Relaxed surfaces of YCu3Al4O12 (Im-3)

Miller indices refer to the conventional cell with roughly a = 7.1 Å. A slab's termination, or an adsorbate's site, needn't be the most stable one. Unless it was free, the lattice is the bulk crystal's, which may come from another functional.

A (110) slab (12 Al, 9 Cu, 36 O and 3 Y atoms), relaxed in r2SCAN with the first 24 atoms held:
60
Lattice="6.156 0 0 -2.052 5.8039 0 0 0 29.7206" pbc="T T F"
O -0.538 1.895 12.018
O 2.139 5.679 12.018
O 1.965 1.265 12.676
O 3.566 3.529 12.676
O -0.087 4.414 12.892
Y 0 0 13.551
Al 3.078 0 13.551
Al -1.026 2.902 13.551
Cu 2.052 2.902 13.551
O 4.191 1.39 14.209
O 0.538 2.275 14.425
O 2.139 4.539 14.425
O 1.965 0.125 15.083
O 4.642 3.909 15.083
O 5.618 0.38 15.958
Al 1.026 1.451 16.064
Cu 4.104 1.451 16.064
Cu 0 4.353 16.064
Al 3.078 4.353 16.064
O 2.59 2.522 16.17
O 0.087 2.777 17.044
O 1.514 4.797 17.044
O 1.514 0.627 17.703
O 4.017 4.167 17.703
O 1.649 0.567 7.67
O 4.119 4.06 7.67
O 3.979 1.539 7.968
Cu -1.975 5.75 8.413
Y 2.21 2.79 8.544
Al 3.096 0.087 8.655
Al 5.054 2.856 8.655
O 0.173 4.231 9.083
O 0.149 1.65 9.286
O 2.598 5.113 9.286
O 2.584 1.001 10.151
O 4.022 3.034 10.151
O 1.521 3.277 10.926
Al 0.998 1.451 11.02
Cu 0.014 4.343 11.003
Al 3.068 4.379 11.02
Cu 4.087 1.463 11.109
O -1.524 5.431 11.116
O 3.998 1.526 17.938
Cu 6.141 0.011 18.52
Al -1.028 2.933 18.598
Y 2.05 2.903 18.59
Al 0.996 5.795 18.598
O 0.155 4.244 19.25
O 0.054 1.62 19.411
O 2.595 5.213 19.411
O 2.501 1.03 20.149
O 3.967 3.103 20.149
Al 0.86 1.381 21.033
Al 3.088 4.533 21.033
Cu 4.033 1.501 21.106
O 1.624 3.205 21.174
Cu 0.129 4.261 21.257
O -1.418 5.356 21.426
O -0.573 2.088 21.913
O 1.944 5.648 21.913

A (100) slab (12 Al, 9 Cu, 36 O and 3 Y atoms), relaxed in r2SCAN:
60
Lattice="7.1083 0 0 0 7.1083 0 0 0 25.9624" pbc="T T F"
O 5.024 3.554 7.535
O 0.014 1.268 8.046
O 0.014 5.84 8.046
Al 5.642 2.041 8.095
O 1.541 3.554 8.149
Al 5.642 5.067 8.095
Cu 0.283 3.554 9.321
Cu 0.106 0 9.399
Cu 3.452 0 9.432
O 4.677 1.41 9.357
Y 3.292 3.554 9.434
O 4.677 5.699 9.357
O 2.273 1.342 9.527
O 2.273 5.767 9.527
O 5.757 3.554 10.363
O 1.452 3.554 10.728
O 7.093 1.245 10.815
O 7.093 5.863 10.815
Al 1.79 1.734 11.24
Al 5.332 1.799 11.168
Al 5.332 5.309 11.168
Al 1.79 5.375 11.24
O 3.589 2.321 11.593
O 3.589 4.787 11.593
O 4.957 0 11.718
O 2.162 0 11.797
Cu 3.569 0 12.981
Y 7.059 0 12.981
O 1.242 2.164 12.981
O 5.87 2.213 12.981
Cu 0.022 3.554 12.981
Cu 3.611 3.554 12.981
O 1.242 4.944 12.981
O 5.87 4.895 12.981
O 2.162 0 14.166
O 4.957 0 14.245
O 3.589 2.321 14.37
O 3.589 4.787 14.37
Al 1.79 1.734 14.722
Al 1.79 5.375 14.722
Al 5.332 1.799 14.795
Al 5.332 5.309 14.795
O 7.093 1.245 15.148
O 7.093 5.863 15.148
O 1.452 3.554 15.235
O 5.757 3.554 15.599
O 2.273 1.342 16.436
O 2.273 5.767 16.436
Cu 3.452 0 16.53
Y 3.292 3.554 16.528
Cu 0.106 0 16.564
O 4.677 1.41 16.605
Cu 0.283 3.554 16.641
O 4.677 5.699 16.605
O 1.541 3.554 17.813
O 0.014 1.268 17.916
Al 5.642 2.041 17.867
Al 5.642 5.067 17.867
O 0.014 5.84 17.916
O 5.024 3.554 18.428

A (211) slab (16 Al, 12 Cu, 48 O and 4 Y atoms), relaxed in r2SCAN with the first 32 atoms held:
80
Lattice="6.156 0 0 0 10.0526 0 0 0 27.6598" pbc="T T F"
O 2.59 8.52 11.684
O 1.965 5.901 11.942
Al 1.026 2.513 12.128
Cu 4.104 2.513 12.128
O 4.191 4.368 12.066
Al 1.026 7.539 12.128
Cu 4.104 7.539 12.128
O 4.017 0.658 12.189
O 0.087 9.178 12.314
O 5.618 6.559 12.571
O 0.538 4.152 12.951
O 2.59 2.407 13.198
O 0.087 1.533 13.454
Y 2.052 0 13.579
Al 5.13 0 13.579
Cu 2.052 5.026 13.579
Al 5.13 5.026 13.579
O 4.017 8.52 13.703
O 1.514 7.646 13.959
O 3.566 5.901 14.206
O 4.642 3.494 14.586
O 4.017 0.874 14.844
Cu 0 2.513 15.03
Al 3.078 2.513 15.03
Cu 0 7.539 15.03
Al 3.078 7.539 15.03
O 0.087 9.394 14.968
O 6.069 5.685 15.091
O 2.139 4.152 15.215
O 1.514 1.533 15.473
O 2.59 9.178 15.853
O 4.642 7.433 16.1
O 1.995 1.135 7.439
O 5.894 8.759 7.808
Y 3.907 9.939 7.947
O 3.622 7.692 8.189
Al 0.886 10.032 8.152
O 0.444 3.372 8.702
Cu 1.962 2.483 9.044
O 5.918 0.972 9.07
Cu 2.08 7.448 9.2
O 2.107 9.33 9.237
O 2.01 5.663 9.287
Al 5.078 7.724 9.263
Al 5.104 2.604 9.415
O 4.38 4.209 9.442
O 3.533 1.556 9.497
O 4.591 9.255 10.119
O 0.494 7.37 10.162
Y 0.135 5.003 10.526
O 4.246 6.596 10.517
Al 3.183 5.012 10.552
Al 3.037 0.017 10.736
Cu 6.089 0.075 10.746
O 1.963 3.454 10.68
O 5.63 2.559 11.135
O 1.507 0.882 11.305
Y 4.133 5.02 16.388
O 2.198 6.537 16.367
Al 1.038 5.084 16.484
Cu 4.032 10.043 16.546
Al 0.997 0.031 16.647
O 6.079 3.547 16.586
O 3.629 2.593 16.882
O 5.546 0.841 17.18
O 2.237 4.41 17.741
O 0.701 8.514 17.657
Al 5.251 2.497 17.833
O 6.095 5.922 17.827
Al 5.247 7.578 17.813
Cu 2.089 2.575 17.913
Cu 2.345 7.652 17.914
O 1.987 0.822 17.974
O 4.032 8.966 18.073
O 3.726 6.577 18.537
O 4.561 3.964 18.944
O 0.556 2.673 18.992
Al 3.082 5.018 19.172
Cu 0.158 4.521 19.329
O 1.66 5.05 20.159

A (310) slab (20 Al, 15 Cu, 60 O and 5 Y atoms), relaxed in r2SCAN with the first 36 atoms held:
100
Lattice="7.1083 0 0 -3.5541 11.2392 0 0 0 27.3195" pbc="T T F"
O 0 0.2 12.049
O 3.554 3.913 12.147
O -1.387 7.818 12.146
O 1.387 7.818 12.146
O 2.318 1.562 12.345
O 4.791 1.562 12.345
Al 1.777 3.372 12.537
Al 5.331 3.372 12.537
Cu 0 8.991 12.537
Y 3.554 8.991 12.537
O -1.237 5.181 12.728
O 1.237 5.181 12.728
O 0 2.83 12.926
O -1.387 10.164 12.928
O 1.387 10.164 12.928
O 3.554 6.544 13.024
Cu 0 1.124 13.661
Cu 3.554 1.124 13.661
Al -1.777 6.744 13.661
Al 1.777 6.744 13.661
O 0 6.943 14.297
O 2.168 3.323 14.394
O 4.941 3.323 14.394
O 3.554 10.657 14.395
O -2.318 8.306 14.593
O 2.318 8.306 14.593
Y 0 4.496 14.785
Cu 3.554 4.496 14.785
Al -1.777 10.115 14.785
Al 1.777 10.115 14.785
O 2.318 0.685 14.976
O 4.791 0.685 14.976
O 2.168 5.669 15.176
O 4.941 5.669 15.176
O 0 9.574 15.174
O 0 2.048 15.272
O 2.115 5.389 7.652
O 4.993 5.389 7.652
Cu 3.554 6.551 7.925
Y 0 6.506 7.978
O -2.151 7.692 8.326
O 2.151 7.692 8.326
O 0 4.319 8.587
Al 1.702 4.572 9.206
Al 5.407 4.572 9.206
O 0 8.066 9.637
Cu 3.554 10.712 9.622
O 3.554 4.471 9.672
O 1.282 0.949 9.823
O 5.826 0.949 9.823
Cu 0 9.803 9.875
Al -1.821 7.776 10.131
Al 1.821 7.776 10.131
Cu 0 2.206 10.181
O -1.291 6.003 10.211
O 1.291 6.003 10.211
O -2.074 9.701 10.321
O 2.074 9.701 10.321
Y 3.554 2.286 10.449
O 1.452 3.317 10.594
O 5.656 3.317 10.594
O 3.554 7.391 10.681
O 3.554 0.089 10.762
Cu 3.554 5.62 11.377
Al 1.804 0.041 11.463
Al 5.305 0.041 11.463
Cu 0 5.635 11.466
Al 1.824 2.262 15.927
Al 5.284 2.262 15.927
Cu 3.554 7.889 15.926
Cu 0 7.859 16.027
O 3.554 2.374 16.585
O -2.197 10.061 16.581
O 2.197 10.061 16.581
O 1.257 3.894 16.807
O 5.852 3.894 16.807
O 0 6.135 16.835
Cu 0 0.015 16.947
Al 1.908 5.648 16.986
Al 5.2 5.648 16.986
O -2.226 7.451 17.162
O 2.226 7.451 17.162
Y 0 11.213 17.17
O 1.352 1.188 17.348
O 5.756 1.188 17.348
O 3.554 5.05 17.697
O 0 8.791 17.692
Cu 0 3.437 18.096
Al -1.921 9.089 18.126
Al 1.921 9.089 18.126
Cu 3.554 3.268 18.444
O 3.554 8.933 18.807
O -1.421 10.605 19.017
O 1.421 10.605 19.017
O 3.554 1.551 19.121
Al 1.626 1.134 19.184
Al 5.482 1.134 19.184
O 1.491 3.021 19.174
O 5.617 3.021 19.174
O 0 0.963 19.855
